Relaxed structures from a DFT study of Ru(acac)(CO)2 adsorbed on Ru/Si-terminated CsCl-type RuSi(110)

They can include metastable forms and reference structures, such as a clean host or a free molecule. Learned potentials proposed many of the starting structures, and made any amorphous part.

A slab (C7H7O4Ru57Si56), relaxed in rev-vdW-DF2 with the first 56 atoms held:
131
Lattice="14.3579 0 0 -4.786 11.8446 0 0 0 25" pbc="T T F"
Si 3.59 0 6
Si 10.768 0 6
Ru 1.196 0.846 6
Ru 8.375 0.846 6
Si 5.982 1.692 6
Si 13.161 1.692 6
Ru 3.59 2.538 6
Ru 10.768 2.538 6
Si 1.196 3.384 6
Si 8.375 3.384 6
Ru -1.196 4.23 6
Ru 5.982 4.23 6
Si 3.59 5.076 6
Si 10.768 5.076 6
Ru 1.196 5.922 6
Ru 8.375 5.922 6
Si -1.196 6.768 6
Si 5.982 6.768 6
Ru 3.59 7.614 6
Ru 10.768 7.614 6
Si 1.197 8.46 6
Si 8.375 8.46 6
Ru -1.196 9.306 6
Ru 5.982 9.306 6
Si -3.59 10.152 6
Si 3.59 10.152 6
Ru 1.197 10.999 6
Ru 8.375 10.999 6
Si 0 0 8.072
Si 7.179 0 8.072
Ru 4.786 0.846 8.072
Ru 11.965 0.846 8.072
Si 2.393 1.692 8.072
Si 9.572 1.692 8.072
Ru 0 2.538 8.072
Ru 7.179 2.538 8.072
Si 4.786 3.384 8.072
Si 11.965 3.384 8.072
Ru 2.393 4.23 8.072
Ru 9.572 4.23 8.072
Si 0 5.076 8.072
Si 7.179 5.076 8.072
Ru -2.393 5.922 8.072
Ru 4.786 5.922 8.072
Si 2.393 6.768 8.072
Si 9.572 6.768 8.072
Ru 0 7.614 8.072
Ru 7.179 7.614 8.072
Si -2.393 8.46 8.072
Si 4.786 8.46 8.072
Ru 2.393 9.306 8.072
Ru 9.572 9.306 8.072
Si 0 10.152 8.072
Si 7.179 10.152 8.072
Ru -2.393 10.999 8.072
Ru 4.786 10.999 8.072
Ru 1.182 0.835 10.084
Ru 8.391 0.824 10.098
Ru 3.584 2.536 10.07
Ru 10.773 2.538 10.086
Ru -1.191 4.24 10.078
Ru 5.998 4.228 10.056
Ru 1.216 5.933 10.084
Ru 8.367 5.957 10.104
Ru 10.769 7.621 10.092
Ru 3.575 7.671 10.14
Ru -1.191 9.306 10.086
Ru 1.218 10.957 10.124
Ru 8.356 10.981 10.081
Si 10.777 0.019 10.208
Si 5.973 1.697 10.17
Si 13.164 1.695 10.175
Si 1.191 3.379 10.182
Si 8.379 3.384 10.169
Si 3.575 5.052 10.154
Si 10.778 5.078 10.181
Si -1.196 6.769 10.178
Si 5.993 6.752 10.2
Si 1.189 8.454 10.219
Si 8.386 8.458 10.225
Ru 5.974 9.298 10.18
Si -3.587 10.154 10.175
Si 3.588 10.16 10.19
Si -1.205 11.84 10.177
Ru 4.757 0.864 12.107
Ru 12.006 0.861 12.123
Ru -0.009 2.542 12.117
Ru 7.16 2.558 12.103
Ru 2.382 4.207 12.12
Ru 9.575 4.226 12.112
Ru -2.386 5.922 12.122
Ru 4.744 5.854 12.072
Ru -0.019 7.588 12.125
Ru 9.595 9.337 12.127
Ru -2.388 10.999 12.122
Si 7.103 0.066 12.229
Si 7.165 5.038 12.203
Si 2.355 6.727 12.245
Si 4.84 8.38 12.205
Si 7.205 10.197 12.191
Si 0.046 0.034 12.327
Si 2.361 1.687 12.307
Si 9.584 1.756 12.259
Si 4.761 3.357 12.324
Si 11.968 3.407 12.318
Si -0.001 5.053 12.309
Si 9.628 6.772 12.255
Ru 7.21 7.538 12.265
Si -2.39 8.468 12.311
Ru 2.369 9.374 12.292
Si -0.032 10.15 12.284
Ru 4.695 11.134 12.262
Ru 4.421 9.288 14.287
C 4.431 11.292 14.274
C 2.435 9.238 14.386
C 6.974 7.322 14.664
H 7.827 6.664 14.85
C 5.702 6.726 15.059
O 4.596 7.341 15.091
H 9.355 8.492 15.127
C 7.2 8.681 15.081
O 9.149 0.191 15.191
H 6.501 4.713 15.157
O 6.282 9.558 15.163
O 1.682 9.18 15.294
H 8.724 10.156 15.409
H 4.737 4.858 15.502
C 5.72 5.332 15.62
C 8.554 9.087 15.587
H 5.944 5.402 16.698
H 8.579 8.914 16.676

A slab (C7H7O4Ru57Si56), relaxed in rev-vdW-DF2 with the first 56 atoms held:
131
Lattice="14.3579 0 0 -4.786 11.8446 0 0 0 25" pbc="T T F"
Si 3.59 0 6
Si 10.768 0 6
Ru 1.196 0.846 6
Ru 8.375 0.846 6
Si 5.982 1.692 6
Si 13.161 1.692 6
Ru 3.59 2.538 6
Ru 10.768 2.538 6
Si 1.196 3.384 6
Si 8.375 3.384 6
Ru -1.196 4.23 6
Ru 5.982 4.23 6
Si 3.59 5.076 6
Si 10.768 5.076 6
Ru 1.196 5.922 6
Ru 8.375 5.922 6
Si -1.196 6.768 6
Si 5.982 6.768 6
Ru 3.59 7.614 6
Ru 10.768 7.614 6
Si 1.197 8.46 6
Si 8.375 8.46 6
Ru -1.196 9.306 6
Ru 5.982 9.306 6
Si -3.59 10.152 6
Si 3.59 10.152 6
Ru 1.197 10.999 6
Ru 8.375 10.999 6
Si 0 0 8.072
Si 7.179 0 8.072
Ru 4.786 0.846 8.072
Ru 11.965 0.846 8.072
Si 2.393 1.692 8.072
Si 9.572 1.692 8.072
Ru 0 2.538 8.072
Ru 7.179 2.538 8.072
Si 4.786 3.384 8.072
Si 11.965 3.384 8.072
Ru 2.393 4.23 8.072
Ru 9.572 4.23 8.072
Si 0 5.076 8.072
Si 7.179 5.076 8.072
Ru -2.393 5.922 8.072
Ru 4.786 5.922 8.072
Si 2.393 6.768 8.072
Si 9.572 6.768 8.072
Ru 0 7.614 8.072
Ru 7.179 7.614 8.072
Si -2.393 8.46 8.072
Si 4.786 8.46 8.072
Ru 2.393 9.306 8.072
Ru 9.572 9.306 8.072
Si 0 10.152 8.072
Si 7.179 10.152 8.072
Ru -2.393 10.999 8.072
Ru 4.786 10.999 8.072
Ru 1.202 0.846 10.087
Ru 3.611 2.496 10.124
Ru 10.748 2.521 10.081
Ru -1.211 4.219 10.084
Ru 5.998 4.208 10.098
Ru 1.191 5.921 10.07
Ru 8.38 5.922 10.086
Ru 3.605 7.612 10.056
Ru 10.774 7.625 10.078
Ru -1.177 9.317 10.084
Ru 5.974 9.342 10.104
Ru 8.376 11.005 10.092
Ru 1.182 11.055 10.14
Ru 8.367 0.837 10.18
Si 5.981 1.699 10.19
Si 13.164 1.694 10.176
Si 1.188 3.38 10.177
Si 8.384 3.403 10.208
Si 3.58 5.081 10.17
Si 10.771 5.079 10.175
Si -1.202 6.763 10.182
Si 5.986 6.768 10.169
Si 1.182 8.436 10.154
Si 8.385 8.462 10.181
Si 3.6 10.136 10.199
Si -3.589 10.153 10.178
Si -1.204 11.838 10.219
Si 5.993 11.842 10.225
Ru 11.988 0.877 12.128
Ru 0.005 2.538 12.122
Ru 2.364 4.248 12.107
Ru 9.613 4.245 12.123
Ru 4.767 5.942 12.103
Ru 11.956 5.926 12.117
Ru -0.011 7.592 12.12
Ru 7.182 7.611 12.112
Ru 2.351 9.239 12.072
Ru 9.579 9.306 12.122
Ru -2.412 10.973 12.125
Si 9.598 1.736 12.191
Si 4.71 3.45 12.23
Si 4.772 8.422 12.203
Si -0.038 10.111 12.245
Si 2.447 11.765 12.205
Si 0.003 0.007 12.311
Ru 4.762 0.914 12.292
Si 2.361 1.689 12.284
Ru 7.088 2.673 12.262
Si 12.01 3.418 12.327
Si -0.031 5.071 12.307
Si 7.191 5.14 12.259
Si 2.368 6.741 12.324
Si 9.575 6.791 12.318
Si -2.394 8.437 12.31
Si 7.235 10.156 12.255
Ru 4.817 10.922 12.264
Ru 6.814 0.827 14.288
C 6.824 2.831 14.274
C 4.828 0.777 14.386
C 4.582 10.707 14.663
H 5.435 10.049 14.85
H 11.749 0.037 15.124
C 9.593 0.221 15.081
C 3.311 10.111 15.06
O 2.204 10.725 15.091
O 8.675 1.098 15.163
O 6.758 3.576 15.191
H 4.11 8.098 15.159
O 4.075 0.719 15.294
H 11.115 1.698 15.414
H 2.346 8.243 15.502
C 10.947 0.628 15.587
C 3.328 8.717 15.621
H 10.974 0.45 16.676
H 3.552 8.788 16.699

A slab (C7H7O4Ru57Si56), relaxed in rev-vdW-DF2 with the first 56 atoms held:
131
Lattice="14.3579 0 0 -4.786 11.8446 0 0 0 25" pbc="T T F"
Si 3.59 0 6
Si 10.768 0 6
Ru 1.196 0.846 6
Ru 8.375 0.846 6
Si 5.982 1.692 6
Si 13.161 1.692 6
Ru 3.59 2.538 6
Ru 10.768 2.538 6
Si 1.196 3.384 6
Si 8.375 3.384 6
Ru -1.196 4.23 6
Ru 5.982 4.23 6
Si 3.59 5.076 6
Si 10.768 5.076 6
Ru 1.196 5.922 6
Ru 8.375 5.922 6
Si -1.196 6.768 6
Si 5.982 6.768 6
Ru 3.59 7.614 6
Ru 10.768 7.614 6
Si 1.197 8.46 6
Si 8.375 8.46 6
Ru -1.196 9.306 6
Ru 5.982 9.306 6
Si -3.59 10.152 6
Si 3.59 10.152 6
Ru 1.197 10.999 6
Ru 8.375 10.999 6
Si 0 0 8.072
Si 7.179 0 8.072
Ru 4.786 0.846 8.072
Ru 11.965 0.846 8.072
Si 2.393 1.692 8.072
Si 9.572 1.692 8.072
Ru 0 2.538 8.072
Ru 7.179 2.538 8.072
Si 4.786 3.384 8.072
Si 11.965 3.384 8.072
Ru 2.393 4.23 8.072
Ru 9.572 4.23 8.072
Si 0 5.076 8.072
Si 7.179 5.076 8.072
Ru -2.393 5.922 8.072
Ru 4.786 5.922 8.072
Si 2.393 6.768 8.072
Si 9.572 6.768 8.072
Ru 0 7.614 8.072
Ru 7.179 7.614 8.072
Si -2.393 8.46 8.072
Si 4.786 8.46 8.072
Ru 2.393 9.306 8.072
Ru 9.572 9.306 8.072
Si 0 10.152 8.072
Si 7.179 10.152 8.072
Ru -2.393 10.999 8.072
Ru 4.786 10.999 8.072
Ru 1.212 0.845 10.075
Ru 8.377 0.846 10.087
Ru 3.602 2.552 10.086
Ru 10.745 2.566 10.113
Ru 5.999 4.245 10.085
Ru -1.217 4.258 10.113
Ru 1.19 5.918 10.088
Ru 8.413 5.895 10.144
Ru 3.584 7.602 10.088
Ru 10.786 7.568 10.143
Ru -1.211 9.299 10.083
Ru 5.965 9.316 10.069
Ru 1.193 10.994 10.082
Ru 8.37 11.007 10.057
Si 3.593 0.002 10.185
Si 5.981 1.689 10.178
Si 13.168 1.686 10.174
Si 1.204 3.384 10.178
Si 8.365 3.374 10.211
Si 3.589 5.075 10.188
Si 10.772 5.071 10.2
Si -1.184 6.775 10.21
Si 5.967 6.766 10.174
Si 1.198 8.463 10.179
Si 8.36 8.48 10.167
Si -3.583 10.168 10.17
Si 3.586 10.153 10.185
Si 5.981 11.838 10.177
Ru 4.785 0.847 12.12
Ru 11.976 0.816 12.109
Ru 0.025 2.512 12.108
Ru 7.149 2.52 12.122
Ru 2.386 4.229 12.127
Ru 4.785 5.912 12.129
Ru 0.023 7.643 12.124
Ru 7.133 7.639 12.09
Ru 2.399 9.307 12.12
Ru 9.569 9.356 12.085
Ru -2.385 10.998 12.126
Ru 4.786 11.004 12.126
Si 12.019 3.304 12.241
Si 7.169 5.06 12.245
Si 9.517 6.854 12.229
Si -2.376 8.471 12.249
Si 0.015 0.012 12.31
Si 2.411 1.683 12.306
Si 9.566 1.652 12.266
Si 4.762 3.376 12.297
Ru 9.636 4.149 12.276
Si 0.039 5.071 12.262
Ru -2.336 5.831 12.276
Si 2.412 6.768 12.302
Si 4.76 8.46 12.299
Si 7.178 10.143 12.29
Si 0.014 10.177 12.302
Si 2.388 11.825 12.312
C 9.739 4.076 14.348
C -2.302 5.706 14.348
Ru 10.086 6.045 14.32
O 9.64 3.304 15.235
O -1.541 5.537 15.234
O 8.266 6.157 15.249
O 10.602 7.794 15.25
H 5.712 6.828 15.298
H -3.524 10.428 15.296
C 7.752 7.208 15.788
C 9.79 8.637 15.789
C 8.423 8.419 16.008
C 6.315 7.05 16.195
C -3.929 9.934 16.195
H 7.855 9.229 16.465
H 5.92 7.947 16.686
H 9.723 10.608 16.693
H 6.218 6.185 16.867
H -3.076 9.73 16.859

A slab (C7H7O4Ru57Si56), relaxed in rev-vdW-DF2 with the first 56 atoms held:
131
Lattice="14.3579 0 0 -4.786 11.8446 0 0 0 25" pbc="T T F"
Si 3.59 0 6
Si 10.768 0 6
Ru 1.196 0.846 6
Ru 8.375 0.846 6
Si 5.982 1.692 6
Si 13.161 1.692 6
Ru 3.59 2.538 6
Ru 10.768 2.538 6
Si 1.196 3.384 6
Si 8.375 3.384 6
Ru -1.196 4.23 6
Ru 5.982 4.23 6
Si 3.59 5.076 6
Si 10.768 5.076 6
Ru 1.196 5.922 6
Ru 8.375 5.922 6
Si -1.196 6.768 6
Si 5.982 6.768 6
Ru 3.59 7.614 6
Ru 10.768 7.614 6
Si 1.197 8.46 6
Si 8.375 8.46 6
Ru -1.196 9.306 6
Ru 5.982 9.306 6
Si -3.59 10.152 6
Si 3.59 10.152 6
Ru 1.197 10.999 6
Ru 8.375 10.999 6
Si 0 0 8.072
Si 7.179 0 8.072
Ru 4.786 0.846 8.072
Ru 11.965 0.846 8.072
Si 2.393 1.692 8.072
Si 9.572 1.692 8.072
Ru 0 2.538 8.072
Ru 7.179 2.538 8.072
Si 4.786 3.384 8.072
Si 11.965 3.384 8.072
Ru 2.393 4.23 8.072
Ru 9.572 4.23 8.072
Si 0 5.076 8.072
Si 7.179 5.076 8.072
Ru -2.393 5.922 8.072
Ru 4.786 5.922 8.072
Si 2.393 6.768 8.072
Si 9.572 6.768 8.072
Ru 0 7.614 8.072
Ru 7.179 7.614 8.072
Si -2.393 8.46 8.072
Si 4.786 8.46 8.072
Ru 2.393 9.306 8.072
Ru 9.572 9.306 8.072
Si 0 10.152 8.072
Si 7.179 10.152 8.072
Ru -2.393 10.999 8.072
Ru 4.786 10.999 8.072
Ru 1.212 0.845 10.075
Ru 8.377 0.846 10.087
Ru 3.602 2.552 10.086
Ru 10.744 2.567 10.115
Ru 6 4.245 10.085
Ru -1.216 4.256 10.111
Ru 1.19 5.918 10.088
Ru 8.413 5.895 10.143
Ru 3.584 7.603 10.087
Ru 10.787 7.568 10.143
Ru -1.211 9.299 10.083
Ru 5.965 9.316 10.069
Ru 1.193 10.995 10.082
Ru 8.37 11.007 10.057
Si 3.593 0.002 10.185
Si 5.982 1.69 10.178
Si 13.168 1.686 10.174
Si 1.204 3.384 10.178
Si 8.366 3.375 10.212
Si 3.589 5.076 10.188
Si 10.773 5.071 10.2
Si -1.183 6.775 10.209
Si 5.967 6.766 10.173
Si 1.199 8.463 10.179
Si 8.36 8.481 10.166
Si -3.583 10.168 10.17
Si 3.587 10.154 10.185
Si 5.981 11.838 10.177
Ru 4.786 0.847 12.12
Ru 11.976 0.817 12.109
Ru 0.026 2.512 12.108
Ru 7.15 2.52 12.123
Ru 2.386 4.229 12.127
Ru 4.785 5.912 12.129
Ru 0.023 7.644 12.123
Ru 7.133 7.639 12.089
Ru 2.4 9.308 12.12
Ru 9.569 9.357 12.085
Ru -2.384 10.998 12.126
Ru 4.787 11.005 12.126
Si 12.018 3.303 12.241
Si 7.168 5.06 12.244
Si 9.518 6.855 12.227
Si -2.375 8.47 12.248
Si 0.015 0.012 12.31
Si 2.411 1.683 12.306
Si 9.567 1.655 12.268
Si 4.763 3.376 12.298
Ru 9.634 4.156 12.278
Si 0.041 5.071 12.261
Ru -2.331 5.829 12.274
Si 2.412 6.768 12.302
Si 4.761 8.461 12.297
Si 7.178 10.144 12.289
Si 0.015 10.178 12.302
Si 2.388 11.826 12.312
C -2.292 5.685 14.342
Ru 10.102 6.059 14.319
C 9.72 4.098 14.355
O 9.6 3.328 15.242
O -1.536 5.497 15.229
O 10.662 7.802 15.235
O 8.286 6.223 15.252
H 5.749 6.956 15.292
H -3.393 10.429 15.256
C 7.798 7.294 15.775
C 9.871 8.672 15.763
C 8.498 8.492 15.979
C 6.357 7.179 16.185
C -3.814 9.955 16.158
H 7.95 9.322 16.423
H 9.854 10.653 16.646
H 5.984 8.093 16.66
H -2.97 9.735 16.828
H 6.24 6.328 16.872
